Relaxed structures from a DFT study of these cases:
- a 2-atom Cu cluster on bare NiAl(110)
- a single Cu adatom on bare NiAl(110)
- a 3-atom Cu cluster on bare NiAl(110)
- a 4-atom Cu cluster on bare NiAl(110)
- a 5-atom Cu cluster on bare NiAl(110)
- a 6-atom Cu cluster on bare NiAl(110)

They can include metastable forms and reference structures, such as a clean host or a free molecule. Learned potentials proposed many of the starting structures, and made any amorphous part.

A slab (Al32Cu4Ni32), relaxed in r2SCAN+rVV10 with the first 32 atoms held:
68
Lattice="11.4299 0 0 -5.7149 8.0822 0 0 0 24.6" pbc="T T F"
Al 1.429 0 2
Al 4.286 0 2
Al 7.144 0 2
Al 10.001 0 2
Ni 0 2.021 2
Ni 2.858 2.021 2
Ni 5.715 2.021 2
Ni 8.572 2.021 2
Al -1.429 4.041 2
Al 1.429 4.041 2
Al 4.286 4.041 2
Al 7.144 4.041 2
Ni -2.858 6.062 2
Ni 0 6.062 2
Ni 2.858 6.062 2
Ni 5.715 6.062 2
Ni 0 0 4.021
Ni 2.858 0 4.021
Ni 5.715 0 4.021
Ni 8.572 0 4.021
Al -1.429 2.021 4.021
Al 1.429 2.021 4.021
Al 4.286 2.021 4.021
Al 7.144 2.021 4.021
Ni -2.858 4.041 4.021
Ni 0 4.041 4.021
Ni 2.858 4.041 4.021
Ni 5.715 4.041 4.021
Al -4.286 6.062 4.021
Al -1.429 6.062 4.021
Al 1.429 6.062 4.021
Al 4.286 6.062 4.021
Al 1.417 0.013 6.042
Ni -0.043 2.032 6.007
Ni 5.753 2.007 6.03
Ni 8.578 2.024 6.005
Al 1.396 4.046 6.02
Al 4.321 4.034 6.021
Al -1.448 4.062 6.027
Al 7.158 4.051 6.03
Ni 2.866 6.035 6.039
Ni -2.861 6.093 6.042
Ni -0.008 6.077 6.037
Ni 5.719 6.061 6.023
Al 1.465 8.069 6.003
Al 4.279 8.072 6.024
Al 4.276 0.011 6.069
Ni 2.857 2.035 6.082
Ni 2.858 4.044 7.879
Ni -2.86 4.065 7.95
Ni 0.141 8.081 7.917
Ni 2.879 8.066 7.945
Ni 5.652 8.07 7.942
Ni 2.754 0.043 8.037
Ni -0.075 4.064 7.963
Ni 5.78 4.054 7.972
Al 1.299 2.018 8.061
Al 4.388 2.005 8.08
Al 9.966 2.027 8.146
Al -1.433 6.081 8.143
Al 7.134 6.074 8.144
Al 7.19 2.033 8.151
Al 1.423 6.056 8.154
Al 4.298 6.053 8.16
Cu 4.404 0.003 9.742
Cu 1.533 3.889 9.786
Cu 4.16 3.863 9.799
Cu 2.818 1.805 9.93

A slab (Al32Cu4Ni32), relaxed in r2SCAN+rVV10 with the first 32 atoms held:
68
Lattice="11.4299 0 0 -5.7149 8.0822 0 0 0 24.6" pbc="T T F"
Al 1.429 0 2
Al 4.286 0 2
Al 7.144 0 2
Al 10.001 0 2
Ni 0 2.021 2
Ni 2.858 2.021 2
Ni 5.715 2.021 2
Ni 8.572 2.021 2
Al -1.429 4.041 2
Al 1.429 4.041 2
Al 4.286 4.041 2
Al 7.144 4.041 2
Ni -2.858 6.062 2
Ni 0 6.062 2
Ni 2.858 6.062 2
Ni 5.715 6.062 2
Ni 0 0 4.021
Ni 2.858 0 4.021
Ni 5.715 0 4.021
Ni 8.572 0 4.021
Al -1.429 2.021 4.021
Al 1.429 2.021 4.021
Al 4.286 2.021 4.021
Al 7.144 2.021 4.021
Ni -2.858 4.041 4.021
Ni 0 4.041 4.021
Ni 2.858 4.041 4.021
Ni 5.715 4.041 4.021
Al -4.286 6.062 4.021
Al -1.429 6.062 4.021
Al 1.429 6.062 4.021
Al 4.286 6.062 4.021
Al 1.422 0 6.035
Al 10.008 0 6.034
Ni 0 2.027 6.01
Ni 2.832 2.027 6.012
Ni 8.598 2.027 6.012
Ni 5.715 2.053 6.023
Al -1.418 4.057 6.043
Al 1.418 4.057 6.044
Al 4.246 4.052 6.01
Al 7.184 4.052 6.01
Ni -2.85 6.074 6.03
Ni 0 6.098 6.031
Ni 2.85 6.074 6.03
Ni 5.715 6.058 6.019
Al 4.29 0.017 6.051
Al 7.139 0.017 6.05
Ni 5.715 4.101 7.828
Ni -2.9 8.08 7.944
Ni 2.9 8.079 7.945
Ni 0 0.003 7.95
Ni 5.715 0.028 8.014
Ni -2.831 4.069 7.984
Ni 0 4.064 7.957
Ni 2.832 4.069 7.984
Al -1.41 2.038 8.14
Al 1.41 2.038 8.14
Al 4.222 2.017 8.056
Al 7.208 2.017 8.056
Al -1.423 6.084 8.14
Al 1.423 6.084 8.14
Al -4.28 6.068 8.167
Al 4.281 6.067 8.167
Cu 4.448 3.806 9.826
Cu 6.982 3.804 9.826
Cu 5.715 1.593 9.932
Cu 5.715 3.136 11.711

A slab (Al32Cu4Ni32), relaxed in RPBE with the first 32 atoms held:
68
Lattice="11.4299 0 0 -5.7149 8.0822 0 0 0 24.6" pbc="T T F"
Al 1.429 0 2
Al 4.286 0 2
Al 7.144 0 2
Al 10.001 0 2
Ni 0 2.021 2
Ni 2.858 2.021 2
Ni 5.715 2.021 2
Ni 8.572 2.021 2
Al -1.429 4.041 2
Al 1.429 4.041 2
Al 4.286 4.041 2
Al 7.144 4.041 2
Ni -2.858 6.062 2
Ni 0 6.062 2
Ni 2.858 6.062 2
Ni 5.715 6.062 2
Ni 0 0 4.021
Ni 2.858 0 4.021
Ni 5.715 0 4.021
Ni 8.572 0 4.021
Al -1.429 2.021 4.021
Al 1.429 2.021 4.021
Al 4.286 2.021 4.021
Al 7.144 2.021 4.021
Ni -2.858 4.041 4.021
Ni 0 4.041 4.021
Ni 2.858 4.041 4.021
Ni 5.715 4.041 4.021
Al -4.286 6.062 4.021
Al -1.429 6.062 4.021
Al 1.429 6.062 4.021
Al 4.286 6.062 4.021
Al 1.42 0.015 6.125
Al 4.274 0.012 6.143
Ni -0.034 2.033 6.077
Ni 5.744 2.008 6.107
Ni 8.578 2.024 6.069
Al 1.401 4.046 6.096
Al 4.316 4.033 6.098
Al 7.155 4.049 6.108
Al -1.447 4.061 6.102
Ni 2.868 6.038 6.109
Ni -2.862 6.091 6.108
Ni -0.008 6.078 6.108
Ni 5.719 6.062 6.09
Al 1.462 8.071 6.077
Al 4.282 8.074 6.103
Ni 2.858 2.035 6.171
Ni 2.86 4.044 8.035
Ni 5.848 0.001 8.055
Ni -2.86 4.067 8.098
Ni -0.076 4.067 8.104
Ni 5.774 4.05 8.12
Ni 2.879 8.066 8.093
Ni 5.655 8.073 8.096
Ni 2.763 0.041 8.199
Al 1.306 2.027 8.223
Al 4.376 2 8.259
Al 7.191 2.033 8.305
Al 9.965 2.028 8.299
Al -1.435 6.085 8.285
Al 1.425 6.057 8.306
Al 4.299 6.054 8.315
Al 7.132 6.074 8.295
Cu 1.504 3.921 10.026
Cu 4.173 3.884 10.045
Cu -1.276 8.036 9.994
Cu 2.789 1.771 10.198

A slab (Al32Cu4Ni32), relaxed in RPBE with the first 32 atoms held:
68
Lattice="11.4299 0 0 -5.7149 8.0822 0 0 0 24.6" pbc="T T F"
Al 1.429 0 2
Al 4.286 0 2
Al 7.144 0 2
Al 10.001 0 2
Ni 0 2.021 2
Ni 2.858 2.021 2
Ni 5.715 2.021 2
Ni 8.572 2.021 2
Al -1.429 4.041 2
Al 1.429 4.041 2
Al 4.286 4.041 2
Al 7.144 4.041 2
Ni -2.858 6.062 2
Ni 0 6.062 2
Ni 2.858 6.062 2
Ni 5.715 6.062 2
Ni 0 0 4.021
Ni 2.858 0 4.021
Ni 5.715 0 4.021
Ni 8.572 0 4.021
Al -1.429 2.021 4.021
Al 1.429 2.021 4.021
Al 4.286 2.021 4.021
Al 7.144 2.021 4.021
Ni -2.858 4.041 4.021
Ni 0 4.041 4.021
Ni 2.858 4.041 4.021
Ni 5.715 4.041 4.021
Al -4.286 6.062 4.021
Al -1.429 6.062 4.021
Al 1.429 6.062 4.021
Al 4.286 6.062 4.021
Al 1.423 0.003 6.115
Al 4.291 0.021 6.131
Al 7.139 0.021 6.131
Al 10.006 0.003 6.115
Ni 0 2.028 6.073
Ni 2.837 2.03 6.082
Ni 8.593 2.031 6.082
Ni 5.715 2.055 6.099
Al -1.418 4.059 6.124
Al 1.417 4.059 6.124
Al 4.251 4.055 6.089
Al 7.179 4.055 6.089
Ni -2.849 6.077 6.097
Ni 0 6.098 6.095
Ni 2.849 6.077 6.097
Ni 5.715 6.06 6.09
Ni 5.715 4.105 7.983
Ni 0 0.008 8.105
Ni 2.818 0.004 8.099
Ni 8.612 0.004 8.099
Ni -2.829 4.073 8.134
Ni 0 4.067 8.112
Ni 2.829 4.073 8.135
Ni 5.715 0.026 8.167
Al 4.234 2.026 8.219
Al 7.196 2.026 8.219
Al -1.411 2.042 8.294
Al 1.411 2.042 8.294
Al -4.28 6.074 8.325
Al -1.423 6.089 8.292
Al 1.423 6.089 8.292
Al 4.28 6.074 8.326
Cu 4.429 3.819 10.069
Cu 7.002 3.819 10.07
Cu 5.715 1.551 10.175
Cu 5.714 3.116 12.034

A slab (Al32Cu5Ni32), relaxed in r2SCAN+rVV10 with the first 32 atoms held:
69
Lattice="11.4299 0 0 -5.7149 8.0822 0 0 0 24.6" pbc="T T F"
Al 1.429 0 2
Al 4.286 0 2
Al 7.144 0 2
Al 10.001 0 2
Ni 0 2.021 2
Ni 2.858 2.021 2
Ni 5.715 2.021 2
Ni 8.572 2.021 2
Al -1.429 4.041 2
Al 1.429 4.041 2
Al 4.286 4.041 2
Al 7.144 4.041 2
Ni -2.858 6.062 2
Ni 0 6.062 2
Ni 2.858 6.062 2
Ni 5.715 6.062 2
Ni 0 0 4.021
Ni 2.858 0 4.021
Ni 5.715 0 4.021
Ni 8.572 0 4.021
Al -1.429 2.021 4.021
Al 1.429 2.021 4.021
Al 4.286 2.021 4.021
Al 7.144 2.021 4.021
Ni -2.858 4.041 4.021
Ni 0 4.041 4.021
Ni 2.858 4.041 4.021
Ni 5.715 4.041 4.021
Al -4.286 6.062 4.021
Al -1.429 6.062 4.021
Al 1.429 6.062 4.021
Al 4.286 6.062 4.021
Al 7.148 0.007 6.048
Al 9.971 0.015 6.008
Ni 0.003 2.008 6.041
Ni 2.864 1.998 6.047
Ni 5.715 2.012 6.039
Ni 8.563 2.036 6.046
Al -1.399 4.028 6.015
Al 1.449 4.024 6.032
Al 4.284 4.035 6.035
Al 7.107 4.038 6.02
Ni 0.053 6.052 6.01
Ni 2.862 6.062 6.02
Ni 5.689 6.078 6.043
Al -1.416 8.076 6.045
Al 1.429 0.005 6.058
Ni -2.9 6.053 6.052
Ni 11.303 0.017 7.923
Ni 8.565 4.01 7.879
Al -1.406 6.04 7.927
Ni 5.76 0.015 8.01
Ni 8.576 0.027 7.966
Ni 0.077 4.04 7.969
Ni 2.88 4.024 7.954
Ni 5.675 4.035 7.997
Ni -2.794 8.078 8.02
Al 1.485 6.056 8.148
Al 7.066 6.092 8.104
Al -1.411 2.047 8.197
Al 1.426 2.022 8.155
Al 4.298 2.023 8.155
Al 7.133 2.028 8.178
Al 4.264 6.057 8.16
Cu 1.309 0.005 9.758
Cu -1.479 4.314 9.799
Cu 7.34 4.304 9.815
Cu -0.239 6.525 9.895
Cu -2.708 6.39 9.976

A slab (Al32Cu5Ni32), relaxed in r2SCAN+rVV10 with the first 32 atoms held:
69
Lattice="11.4299 0 0 -5.7149 8.0822 0 0 0 24.6" pbc="T T F"
Al 1.429 0 2
Al 4.286 0 2
Al 7.144 0 2
Al 10.001 0 2
Ni 0 2.021 2
Ni 2.858 2.021 2
Ni 5.715 2.021 2
Ni 8.572 2.021 2
Al -1.429 4.041 2
Al 1.429 4.041 2
Al 4.286 4.041 2
Al 7.144 4.041 2
Ni -2.858 6.062 2
Ni 0 6.062 2
Ni 2.858 6.062 2
Ni 5.715 6.062 2
Ni 0 0 4.021
Ni 2.858 0 4.021
Ni 5.715 0 4.021
Ni 8.572 0 4.021
Al -1.429 2.021 4.021
Al 1.429 2.021 4.021
Al 4.286 2.021 4.021
Al 7.144 2.021 4.021
Ni -2.858 4.041 4.021
Ni 0 4.041 4.021
Ni 2.858 4.041 4.021
Ni 5.715 4.041 4.021
Al -4.286 6.062 4.021
Al -1.429 6.062 4.021
Al 1.429 6.062 4.021
Al 4.286 6.062 4.021
Al 7.135 0.009 6.039
Al 9.994 0 6.043
Ni 0.007 1.993 6.038
Ni 5.714 2.03 6.046
Ni 8.575 2.019 6.033
Al -1.407 4.03 6.04
Al 1.427 4.03 6.049
Al 4.249 4.029 6.029
Al 7.173 4.032 6.004
Ni 5.677 6.04 6.005
Ni -2.809 6.056 6.005
Ni 0.006 6.066 6.032
Ni 2.834 6.062 6.033
Al -4.282 8.071 6.047
Al 4.291 0.004 6.061
Ni 2.852 2.001 6.052
Ni 5.73 3.986 7.87
Al 7.143 6.051 7.923
Ni 2.877 0.006 8.021
Ni 5.736 0.018 7.975
Ni 8.53 0.022 7.952
Ni 11.414 0.013 7.989
Ni -2.812 4.03 7.963
Ni 0.015 4.032 7.967
Ni 2.825 4.028 8.013
Al 4.228 6.094 8.085
Al -1.426 2.018 8.151
Al 1.422 2.012 8.168
Al 4.276 2.019 8.18
Al 7.163 2.034 8.204
Al -1.403 6.057 8.176
Al 1.417 6.063 8.165
Cu 7.088 4.342 9.814
Cu 4.54 4.363 9.831
Cu 5.799 6.574 9.911
Cu -3.143 6.566 9.962
Cu 6.917 5.654 11.734

A slab (Al32Cu5Ni32), relaxed in r2SCAN+rVV10 with the first 32 atoms held:
69
Lattice="11.4299 0 0 -5.7149 8.0822 0 0 0 24.6" pbc="T T F"
Al 1.429 0 2
Al 4.286 0 2
Al 7.144 0 2
Al 10.001 0 2
Ni 0 2.021 2
Ni 2.858 2.021 2
Ni 5.715 2.021 2
Ni 8.572 2.021 2
Al -1.429 4.041 2
Al 1.429 4.041 2
Al 4.286 4.041 2
Al 7.144 4.041 2
Ni -2.858 6.062 2
Ni 0 6.062 2
Ni 2.858 6.062 2
Ni 5.715 6.062 2
Ni 0 0 4.021
Ni 2.858 0 4.021
Ni 5.715 0 4.021
Ni 8.572 0 4.021
Al -1.429 2.021 4.021
Al 1.429 2.021 4.021
Al 4.286 2.021 4.021
Al 7.144 2.021 4.021
Ni -2.858 4.041 4.021
Ni 0 4.041 4.021
Ni 2.858 4.041 4.021
Ni 5.715 4.041 4.021
Al -4.286 6.062 4.021
Al -1.429 6.062 4.021
Al 1.429 6.062 4.021
Al 4.286 6.062 4.021
Al 4.263 0.008 6.026
Al 7.167 0.008 6.027
Ni 0 2.021 6.008
Ni 2.818 2.021 6.027
Ni 8.611 2.021 6.027
Al 4.263 4.034 6.028
Al 7.167 4.034 6.027
Al -1.411 4.054 6.022
Al 1.411 4.054 6.022
Ni 5.715 6.033 6.047
Ni -2.857 6.062 6.034
Ni 0 6.091 6.047
Ni 2.858 6.062 6.034
Al -4.304 8.069 6.022
Al 4.304 8.07 6.022
Ni 5.715 2.021 6.105
Ni 5.713 0.026 7.916
Ni 5.717 4.016 7.917
Ni 0 4.06 7.947
Ni 5.715 8.065 7.947
Ni -2.778 4.049 7.957
Ni 2.778 4.05 7.957
Ni -2.936 8.075 7.957
Ni 2.936 8.074 7.957
Al -1.389 2.021 8.149
Al 1.389 2.021 8.149
Al 4.17 2.022 8.095
Al 7.26 2.021 8.096
Al -4.274 6.061 8.151
Al -1.441 6.063 8.151
Al 1.44 6.064 8.151
Al 4.275 6.061 8.151
Cu 4.337 0.051 9.8
Cu 7.092 0.051 9.798
Cu 4.335 3.994 9.798
Cu 7.095 3.993 9.799
Cu 5.715 2.023 10.018

A slab (Al32Cu5Ni32), relaxed in r2SCAN+rVV10 with the first 32 atoms held:
69
Lattice="11.4299 0 0 -5.7149 8.0822 0 0 0 24.6" pbc="T T F"
Al 1.429 0 2
Al 4.286 0 2
Al 7.144 0 2
Al 10.001 0 2
Ni 0 2.021 2
Ni 2.858 2.021 2
Ni 5.715 2.021 2
Ni 8.572 2.021 2
Al -1.429 4.041 2
Al 1.429 4.041 2
Al 4.286 4.041 2
Al 7.144 4.041 2
Ni -2.858 6.062 2
Ni 0 6.062 2
Ni 2.858 6.062 2
Ni 5.715 6.062 2
Ni 0 0 4.021
Ni 2.858 0 4.021
Ni 5.715 0 4.021
Ni 8.572 0 4.021
Al -1.429 2.021 4.021
Al 1.429 2.021 4.021
Al 4.286 2.021 4.021
Al 7.144 2.021 4.021
Ni -2.858 4.041 4.021
Ni 0 4.041 4.021
Ni 2.858 4.041 4.021
Ni 5.715 4.041 4.021
Al -4.286 6.062 4.021
Al -1.429 6.062 4.021
Al 1.429 6.062 4.021
Al 4.286 6.062 4.021
Ni 0.048 2.003 6.021
Ni 2.874 2.019 6.027
Ni 5.698 2.02 6.027
Ni 8.524 2.004 6.021
Al -1.429 4.036 6.045
Al 1.43 4.044 6.044
Al 4.286 4.049 6.03
Al 7.142 4.045 6.045
Ni -2.852 6.047 6.042
Ni -0.005 6.047 6.043
Ni 2.845 6.058 6.028
Ni 5.727 6.058 6.028
Al -4.254 8.07 6.031
Al 1.397 8.07 6.031
Al 4.286 8.07 5.974
Al -1.428 8.073 6.057
Al -1.429 2.021 7.927
Ni 2.887 4.063 7.946
Ni 5.685 4.064 7.947
Ni 2.89 8.028 7.883
Ni 5.681 8.03 7.883
Ni 0.016 4.052 7.999
Ni 8.557 4.053 8
Ni -2.846 8.07 8.003
Ni -0.01 8.07 8.003
Al 1.493 2.06 8.103
Al 7.08 2.061 8.103
Al 4.287 2.02 8.157
Al 4.286 6.045 8.168
Al -4.28 6.058 8.165
Al -1.428 6.063 8.153
Al 1.423 6.056 8.166
Cu 1.173 0.298 9.815
Cu 7.4 0.302 9.815
Cu 10.001 0.338 9.845
Cu -0.161 2.447 9.914
Cu 8.736 2.449 9.915

A slab (Al32Cu5Ni32), relaxed in r2SCAN+rVV10 with the first 32 atoms held:
69
Lattice="11.4299 0 0 -5.7149 8.0822 0 0 0 24.6" pbc="T T F"
Al 1.429 0 2
Al 4.286 0 2
Al 7.144 0 2
Al 10.001 0 2
Ni 0 2.021 2
Ni 2.858 2.021 2
Ni 5.715 2.021 2
Ni 8.572 2.021 2
Al -1.429 4.041 2
Al 1.429 4.041 2
Al 4.286 4.041 2
Al 7.144 4.041 2
Ni -2.858 6.062 2
Ni 0 6.062 2
Ni 2.858 6.062 2
Ni 5.715 6.062 2
Ni 0 0 4.021
Ni 2.858 0 4.021
Ni 5.715 0 4.021
Ni 8.572 0 4.021
Al -1.429 2.021 4.021
Al 1.429 2.021 4.021
Al 4.286 2.021 4.021
Al 7.144 2.021 4.021
Ni -2.858 4.041 4.021
Ni 0 4.041 4.021
Ni 2.858 4.041 4.021
Ni 5.715 4.041 4.021
Al -4.286 6.062 4.021
Al -1.429 6.062 4.021
Al 1.429 6.062 4.021
Al 4.286 6.062 4.021
Al 1.451 0.011 6.038
Al 4.286 0.027 6.017
Al 7.122 0.011 6.038
Ni -0.011 1.987 6.049
Ni 8.583 1.987 6.049
Ni 2.869 2.056 6.048
Ni 5.704 2.056 6.049
Al -1.429 4.015 6.017
Al 1.407 4.032 6.038
Al 7.165 4.032 6.038
Ni -2.823 6.062 5.984
Ni -0.035 6.062 5.983
Ni 2.817 6.063 6.003
Ni 5.756 6.063 6.003
Al 4.287 4.055 6.07
Al 4.286 8.07 6.07
Ni 2.925 0.046 7.943
Ni 5.647 0.046 7.943
Ni -2.79 3.998 7.942
Ni -0.067 3.998 7.942
Al 4.286 6.063 7.945
Ni 2.756 4.083 8.015
Ni 5.817 4.083 8.016
Al -4.137 6.062 8.035
Al 1.28 6.062 8.035
Ni -5.611 8.044 8.015
Ni 2.754 8.044 8.015
Al 1.429 2.022 8.136
Al 7.143 2.022 8.136
Al -1.429 6.063 8.133
Al 10.001 1.951 8.199
Al 4.286 2.094 8.2
Cu 2.777 6.075 9.839
Cu 5.796 6.075 9.839
Cu 4.286 4.181 9.892
Cu 4.287 7.966 9.891
Cu 4.286 6.072 11.601

A slab (Al32Cu5Ni32), relaxed in RPBE with the first 32 atoms held:
69
Lattice="11.4299 0 0 -5.7149 8.0822 0 0 0 24.6" pbc="T T F"
Al 1.429 0 2
Al 4.286 0 2
Al 7.144 0 2
Al 10.001 0 2
Ni 0 2.021 2
Ni 2.858 2.021 2
Ni 5.715 2.021 2
Ni 8.572 2.021 2
Al -1.429 4.041 2
Al 1.429 4.041 2
Al 4.286 4.041 2
Al 7.144 4.041 2
Ni -2.858 6.062 2
Ni 0 6.062 2
Ni 2.858 6.062 2
Ni 5.715 6.062 2
Ni 0 0 4.021
Ni 2.858 0 4.021
Ni 5.715 0 4.021
Ni 8.572 0 4.021
Al -1.429 2.021 4.021
Al 1.429 2.021 4.021
Al 4.286 2.021 4.021
Al 7.144 2.021 4.021
Ni -2.858 4.041 4.021
Ni 0 4.041 4.021
Ni 2.858 4.041 4.021
Ni 5.715 4.041 4.021
Al -4.286 6.062 4.021
Al -1.429 6.062 4.021
Al 1.429 6.062 4.021
Al 4.286 6.062 4.021
Ni 0.038 2.002 6.106
Ni 2.871 2.018 6.094
Ni 5.702 2.018 6.094
Ni 8.534 2.002 6.106
Al -1.429 4.028 6.123
Al 1.431 4.04 6.119
Al 4.286 4.046 6.108
Al 7.142 4.04 6.12
Ni -2.852 6.043 6.109
Ni -0.005 6.043 6.109
Ni 2.847 6.057 6.099
Ni 5.725 6.057 6.099
Al -4.256 8.068 6.106
Al -1.429 8.071 6.129
Al 1.399 8.068 6.105
Al 4.286 8.071 6.057
Ni 2.881 8.032 8.035
Ni 5.691 8.032 8.035
Al -1.429 2.021 8.111
Ni 0.021 4.049 8.145
Ni 8.551 4.049 8.145
Ni 2.885 4.057 8.096
Ni 5.688 4.057 8.096
Ni -2.838 8.063 8.145
Ni -0.019 8.063 8.145
Al 1.489 2.045 8.259
Al 4.286 2.018 8.306
Al 7.084 2.046 8.26
Al 4.286 6.043 8.328
Al -4.28 6.052 8.317
Al -1.428 6.051 8.3
Al 1.423 6.052 8.318
Cu 1.214 0.267 10.052
Cu 7.359 0.269 10.053
Cu 10.001 0.302 10.09
Cu -0.133 2.478 10.164
Cu 8.707 2.478 10.165

A slab (Al32Cu5Ni32), relaxed in RPBE with the first 32 atoms held:
69
Lattice="11.4299 0 0 -5.7149 8.0822 0 0 0 24.6" pbc="T T F"
Al 1.429 0 2
Al 4.286 0 2
Al 7.144 0 2
Al 10.001 0 2
Ni 0 2.021 2
Ni 2.858 2.021 2
Ni 5.715 2.021 2
Ni 8.572 2.021 2
Al -1.429 4.041 2
Al 1.429 4.041 2
Al 4.286 4.041 2
Al 7.144 4.041 2
Ni -2.858 6.062 2
Ni 0 6.062 2
Ni 2.858 6.062 2
Ni 5.715 6.062 2
Ni 0 0 4.021
Ni 2.858 0 4.021
Ni 5.715 0 4.021
Ni 8.572 0 4.021
Al -1.429 2.021 4.021
Al 1.429 2.021 4.021
Al 4.286 2.021 4.021
Al 7.144 2.021 4.021
Ni -2.858 4.041 4.021
Ni 0 4.041 4.021
Ni 2.858 4.041 4.021
Ni 5.715 4.041 4.021
Al -4.286 6.062 4.021
Al -1.429 6.062 4.021
Al 1.429 6.062 4.021
Al 4.286 6.062 4.021
Ni -2.83 6.062 6.047
Ni -0.028 6.062 6.047
Al 1.446 0.011 6.12
Al 4.286 0.023 6.098
Al 7.127 0.011 6.121
Ni -0.011 1.992 6.114
Ni 8.583 1.992 6.115
Ni 2.868 2.051 6.114
Ni 5.704 2.051 6.114
Al -1.429 4.019 6.098
Al 1.412 4.032 6.12
Al 7.16 4.032 6.12
Ni 2.825 6.062 6.073
Ni 5.748 6.062 6.073
Al 4.286 4.056 6.15
Al 4.286 8.069 6.15
Ni 2.921 0.044 8.095
Ni 5.652 0.044 8.095
Ni -2.794 3.999 8.094
Ni -0.063 3.999 8.094
Al 4.286 6.063 8.109
Ni 2.768 4.075 8.173
Ni 5.805 4.075 8.173
Al -4.151 6.062 8.173
Al 1.294 6.062 8.173
Ni -5.625 8.051 8.173
Ni 2.767 8.051 8.173
Al 1.429 2.022 8.284
Al 7.144 2.022 8.284
Al -1.429 6.063 8.285
Al 10.001 1.959 8.355
Al 4.286 2.085 8.356
Cu 4.286 4.116 10.148
Cu 2.748 6.068 10.086
Cu 5.825 6.068 10.086
Cu 4.286 8.018 10.148
Cu 4.286 6.066 11.926

A slab (Al32Cu6Ni32), relaxed in r2SCAN+rVV10 with the first 32 atoms held:
70
Lattice="11.4299 0 0 -5.7149 8.0822 0 0 0 24.6" pbc="T T F"
Al 1.429 0 2
Al 4.286 0 2
Al 7.144 0 2
Al 10.001 0 2
Ni 0 2.021 2
Ni 2.858 2.021 2
Ni 5.715 2.021 2
Ni 8.572 2.021 2
Al -1.429 4.041 2
Al 1.429 4.041 2
Al 4.286 4.041 2
Al 7.144 4.041 2
Ni -2.858 6.062 2
Ni 0 6.062 2
Ni 2.858 6.062 2
Ni 5.715 6.062 2
Ni 0 0 4.021
Ni 2.858 0 4.021
Ni 5.715 0 4.021
Ni 8.572 0 4.021
Al -1.429 2.021 4.021
Al 1.429 2.021 4.021
Al 4.286 2.021 4.021
Al 7.144 2.021 4.021
Ni -2.858 4.041 4.021
Ni 0 4.041 4.021
Ni 2.858 4.041 4.021
Ni 5.715 4.041 4.021
Al -4.286 6.062 4.021
Al -1.429 6.062 4.021
Al 1.429 6.062 4.021
Al 4.286 6.062 4.021
Al 7.109 0 6.022
Ni 0.026 2.017 6.021
Ni 2.84 2.015 6.014
Ni 5.668 2.03 6.03
Ni 8.616 2.007 6.007
Al -1.421 4.04 6.046
Al 4.264 4.049 6.033
Al 1.431 4.051 6.03
Ni -0.001 6.066 6.039
Ni 2.855 6.077 6.045
Al -4.284 8.062 6.038
Al 4.33 8.069 6.007
Al 7.147 4.034 6.074
Ni -2.862 6.036 6.052
Ni 5.724 6.041 6.051
Al -1.438 8.073 6.057
Ni 2.896 8.052 7.849
Al 7.167 2.011 7.934
Ni 5.667 0.024 8.046
Ni -2.762 4.008 8.049
Ni 5.593 3.996 7.994
Ni 0.045 4.059 7.952
Ni 2.818 4.051 7.956
Ni -5.688 8.058 7.989
Ni -2.888 8.055 7.961
Al -1.342 2.018 8.097
Al 4.2 2.004 8.144
Al 1.429 2.011 8.153
Al 4.292 6.048 8.19
Al 7.135 6.046 8.162
Al -1.423 6.063 8.151
Al 1.422 6.07 8.181
Cu 7.048 4.137 9.818
Cu 1.596 8.07 9.835
Cu 9.833 0.137 9.877
Cu 5.92 1.96 9.944
Cu 8.494 2.242 9.959
Cu 8.381 0.778 11.743

A slab (Al32Cu6Ni32), relaxed in r2SCAN+rVV10 with the first 32 atoms held:
70
Lattice="11.4299 0 0 -5.7149 8.0822 0 0 0 24.6" pbc="T T F"
Al 1.429 0 2
Al 4.286 0 2
Al 7.144 0 2
Al 10.001 0 2
Ni 0 2.021 2
Ni 2.858 2.021 2
Ni 5.715 2.021 2
Ni 8.572 2.021 2
Al -1.429 4.041 2
Al 1.429 4.041 2
Al 4.286 4.041 2
Al 7.144 4.041 2
Ni -2.858 6.062 2
Ni 0 6.062 2
Ni 2.858 6.062 2
Ni 5.715 6.062 2
Ni 0 0 4.021
Ni 2.858 0 4.021
Ni 5.715 0 4.021
Ni 8.572 0 4.021
Al -1.429 2.021 4.021
Al 1.429 2.021 4.021
Al 4.286 2.021 4.021
Al 7.144 2.021 4.021
Ni -2.858 4.041 4.021
Ni 0 4.041 4.021
Ni 2.858 4.041 4.021
Ni 5.715 4.041 4.021
Al -4.286 6.062 4.021
Al -1.429 6.062 4.021
Al 1.429 6.062 4.021
Al 4.286 6.062 4.021
Ni 0.05 2.023 6.045
Ni 2.877 2.028 6.022
Ni 5.695 2.028 6.022
Ni 8.522 2.023 6.045
Al -1.429 4.037 5.98
Al 1.455 4.052 6.026
Al 4.286 4.058 6.034
Al 7.118 4.052 6.026
Ni -2.86 6.055 6.036
Ni 0.002 6.054 6.036
Al -4.269 8.078 6.029
Al -1.429 8.074 6.022
Al 1.412 8.078 6.03
Al 10.001 0.005 6.066
Ni 2.862 6.08 6.051
Ni 5.711 6.08 6.051
Ni -2.829 4.061 7.894
Ni -0.029 4.061 7.894
Ni -2.813 8.063 7.943
Ni -0.044 8.063 7.942
Ni 0.11 0.028 8.004
Ni 8.463 0.028 8.004
Al 10.001 2.006 7.96
Ni 2.886 4.056 7.974
Ni 5.687 4.056 7.974
Al 1.52 2.008 8.124
Al 4.286 2.023 8.15
Al 7.053 2.007 8.124
Al 4.286 6.056 8.147
Al -4.287 6.067 8.159
Al -1.429 6.071 8.175
Al 1.429 6.067 8.158
Cu 1.25 3.897 9.806
Cu 7.323 3.897 9.806
Cu 4.286 7.92 9.805
Cu -1.429 3.905 9.857
Cu -0.129 1.849 9.989
Cu 8.701 1.848 9.989
